Relaxed structures: Ge2S3

In Ge2S3, every S atom was replaced by O, Se or Te. Each began in the structure of Ge2S3, and the atoms and the lattice relaxed within its symmetry.

Ge2S3 (Pnma), relaxed in r2SCAN+rVV10 (VASP):
{"group": "Pnma", "cell": {"a": 8.728, "b": 3.47, "c": 13.619}, "sites": [["Ge", "4c", 0.0545, 0.25, 0.8367], ["Ge", "4c", 0.1524, 0.25, 0.4481], ["S", "4c", 0.0251, 0.25, 0.6039], ["S", "4c", 0.1757, 0.25, 0.0011], ["S", "4c", 0.2337, 0.75, 0.7906]]}

Ge2S3 (Pnma), relaxed in rev-vdW-DF2 (VASP):
{"group": "Pnma", "cell": {"a": 8.645, "b": 3.52, "c": 13.436}, "sites": [["Ge", "4c", 0.0414, 0.25, 0.8372], ["Ge", "4c", 0.157, 0.25, 0.4489], ["S", "4c", 0.0221, 0.25, 0.6064], ["S", "4c", 0.17, 0.25, 0.0054], ["S", "4c", 0.2253, 0.75, 0.7893]]}

Ge2O3 (Pnma), relaxed in rev-vdW-DF2 (VASP):
{"group": "Pnma", "cell": {"a": 7.356, "b": 2.956, "c": 11.429}, "sites": [["Ge", "4c", 0.0408, 0.25, 0.8284], ["Ge", "4c", 0.1591, 0.25, 0.4544], ["O", "4c", 0.0103, 0.25, 0.5922], ["O", "4c", 0.1877, 0.25, 0.9936], ["O", "4c", 0.2201, 0.75, 0.8079]]}

Ge2Se3 (Pnma), relaxed in r2SCAN+rVV10 (VASP):
{"group": "Pnma", "cell": {"a": 9.093, "b": 3.673, "c": 14.159}, "sites": [["Ge", "4c", 0.0483, 0.25, 0.8404], ["Ge", "4c", 0.1542, 0.25, 0.4488], ["Se", "4c", 0.0243, 0.25, 0.6078], ["Se", "4c", 0.17, 0.25, 0.0063], ["Se", "4c", 0.2268, 0.75, 0.7884]]}

Ge2Se3 (Pnma), relaxed in rev-vdW-DF2 (VASP):
{"group": "Pnma", "cell": {"a": 8.945, "b": 3.75, "c": 13.932}, "sites": [["Ge", "4c", 0.0319, 0.25, 0.8431], ["Ge", "4c", 0.1585, 0.25, 0.4493], ["Se", "4c", 0.0205, 0.25, 0.6117], ["Se", "4c", 0.1632, 0.25, 0.012], ["Se", "4c", 0.2138, 0.75, 0.7867]]}

Ge2Te3 (Pnma), relaxed in r2SCAN+rVV10 (VASP):
{"group": "Pnma", "cell": {"a": 9.577, "b": 4.052, "c": 15.82}, "sites": [["Ge", "4c", 0.0006, 0.25, 0.7832], ["Ge", "4c", 0.2068, 0.25, 0.4193], ["Te", "4c", 0.0154, 0.75, 0.3932], ["Te", "4c", 0.1087, 0.25, 0.0031], ["Te", "4c", 0.1938, 0.75, 0.7605]]}

Ge2Te3 (Pnma), relaxed in rev-vdW-DF2 (VASP):
{"group": "Pnma", "cell": {"a": 9.521, "b": 4.081, "c": 15.684}, "sites": [["Ge", "4c", 0.0016, 0.75, 0.2126], ["Ge", "4c", 0.2016, 0.25, 0.4231], ["Te", "4c", 0.0089, 0.75, 0.3928], ["Te", "4c", 0.1099, 0.25, 0.0072], ["Te", "4c", 0.1949, 0.75, 0.7616]]}

Ge2Se3 (Pnma), held on the lattice of Ge2S3, relaxed in r2SCAN+rVV10 (VASP):
{"group": "Pnma", "cell": {"a": 8.718, "b": 3.475, "c": 13.6}, "sites": [["Ge", "4c", 0.0321, 0.25, 0.8323], ["Ge", "4c", 0.1593, 0.25, 0.4453], ["Se", "4c", 0.0273, 0.25, 0.6122], ["Se", "4c", 0.1595, 0.25, 0.007], ["Se", "4c", 0.2226, 0.75, 0.7786]]}

Ge2Se3 (Pnma), held on the lattice of Ge2S3, relaxed in rev-vdW-DF2 (VASP):
{"group": "Pnma", "cell": {"a": 8.623, "b": 3.527, "c": 13.412}, "sites": [["Ge", "4c", 0.0167, 0.25, 0.8344], ["Ge", "4c", 0.1625, 0.25, 0.4453], ["Se", "4c", 0.0249, 0.25, 0.6157], ["Se", "4c", 0.1545, 0.25, 0.0124], ["Se", "4c", 0.2128, 0.75, 0.7769]]}
